Relaxed structures: Fm-3m YP(100) on F-43m GaP(110)

4 cells of YP(100) on 3 of GaP(110), with [001] along [001]; the film is strained by +1.7% and −4.2% in the plane and +0.5% along its normal. The learned potential PET-MAD placed the film on the substrate, for up to three pairs of terminations. DFT then relaxed up to 6 Å on each side of the interface, with the rest of the substrate held and the rest of the film rigid, and the same atoms of each slab alone.

The interface (30 Ga, 50 P and 20 Y atoms), relaxed in r2SCAN+rVV10:
100
Lattice="0 5.4344 0 -11.5282 0 0 0 0 44.8" pbc="T T F"
P -7.692 1.202 6.693
P -3.849 1.202 6.693
P -0.006 1.202 6.693
Ga -9.613 2.338 7.293
Ga -5.77 2.338 7.293
Ga -1.927 2.338 7.293
Ga -7.686 0.001 8.742
Ga -3.843 0.001 8.742
Ga -0.001 0.001 8.742
P -9.609 4.078 8.828
P -5.766 4.078 8.828
P -1.923 4.078 8.828
P -7.686 1.336 10.72
P -3.843 1.336 10.72
P -0.001 1.336 10.72
Ga -9.606 2.704 10.757
Ga -5.763 2.704 10.757
Ga -1.92 2.704 10.757
Ga -7.685 0 12.656
Ga -3.843 0 12.656
Ga 0 0 12.656
P -9.607 4.076 12.656
P -5.764 4.076 12.656
P -1.921 4.076 12.656
P -7.685 1.359 14.577
P -3.843 1.359 14.577
P 0 1.359 14.577
Ga -9.607 2.717 14.577
Ga -5.764 2.717 14.577
Ga -1.921 2.717 14.577
Ga -7.685 0 16.498
Ga -3.843 0 16.498
Ga 0 0 16.498
P -9.607 4.076 16.498
P -5.764 4.076 16.498
P -1.921 4.076 16.498
P -7.685 1.359 18.42
P -3.843 1.359 18.42
P 0 1.359 18.42
Ga -9.607 2.717 18.42
Ga -5.764 2.717 18.42
Ga -1.921 2.717 18.42
P -9.584 4.083 20.311
P -1.944 4.083 20.311
Ga 0 5.393 20.292
Ga -7.666 0.019 20.376
Ga -3.862 0.019 20.376
P -5.764 4.072 20.386
P 0 1.333 22.16
Ga -9.617 2.686 22.183
Ga -1.911 2.685 22.182
P -7.667 1.383 22.341
P -3.861 1.382 22.341
Ga -5.764 2.764 22.357
Ga -0.001 5.299 23.955
P -9.647 3.905 24.126
P -1.881 3.904 24.125
Ga -7.924 5.423 24.233
Ga -3.603 5.423 24.233
P -5.763 4.234 24.36
P -5.762 3.18 26.314
P -8.572 0.503 26.593
P -2.952 0.502 26.592
Y -8.779 3.186 26.734
Y -2.744 3.185 26.734
Y -5.762 0.479 26.785
Y -11.526 0.447 26.885
P -11.526 3.14 26.908
P -5.762 0.517 29.52
P -8.605 3.215 29.546
P -2.919 3.215 29.546
P -11.526 0.481 29.607
Y -8.624 0.494 29.599
Y -2.9 0.494 29.599
Y -11.526 3.197 29.637
Y -5.762 3.239 29.65
Y -11.526 0.499 32.422
P -8.644 0.499 32.422
Y -5.762 0.499 32.422
P -2.88 0.499 32.422
P -11.526 3.217 32.422
Y -8.644 3.217 32.422
P -5.762 3.217 32.422
Y -2.88 3.217 32.422
P -5.763 0.502 35.247
P 0.001 0.502 35.247
P -8.645 3.219 35.247
P -2.881 3.219 35.247
Y -8.641 0.5 35.273
Y -2.877 0.5 35.273
Y -11.523 3.217 35.273
Y -5.759 3.217 35.273
Y -11.524 0.501 38.008
Y -5.76 0.501 38.008
Y -8.642 3.218 38.008
Y -2.878 3.218 38.008
P -8.641 0.502 38.134
P -2.877 0.502 38.134
P -11.523 3.219 38.134
P -5.759 3.219 38.134

The strained slab of Fm-3m YP(100) alone (20 P and 20 Y atoms), relaxed in r2SCAN+rVV10:
40
Lattice="0 5.4344 0 -11.5282 0 0 0 0 25.6" pbc="T T F"
P -8.639 0.498 7.088
P -2.875 0.498 7.088
P -11.521 3.215 7.088
P -5.757 3.215 7.088
Y -11.522 0.497 7.214
Y -5.758 0.497 7.214
Y -8.64 3.214 7.214
Y -2.876 3.214 7.214
Y -8.641 0.496 9.949
Y -2.877 0.496 9.949
Y -11.523 3.213 9.949
Y -5.759 3.213 9.949
P -11.525 0.498 9.975
P -5.761 0.498 9.975
P -8.643 3.215 9.975
P -2.879 3.215 9.975
Y -11.523 0.495 12.801
P -8.64 0.495 12.801
Y -5.758 0.495 12.801
P -2.876 0.495 12.801
P -11.523 3.213 12.801
Y -8.64 3.213 12.801
P -5.758 3.213 12.801
Y -2.876 3.213 12.801
P -11.524 0.498 15.625
P -5.76 0.498 15.625
P -8.642 3.215 15.625
P -2.878 3.215 15.625
Y -8.638 0.496 15.651
Y -2.874 0.496 15.651
Y -11.52 3.213 15.651
Y -5.756 3.213 15.651
Y -11.521 0.497 18.386
Y -5.757 0.497 18.386
Y -8.639 3.214 18.386
Y -2.875 3.214 18.386
P -8.637 0.498 18.512
P -2.873 0.498 18.512
P -11.52 3.215 18.512
P -5.755 3.215 18.512
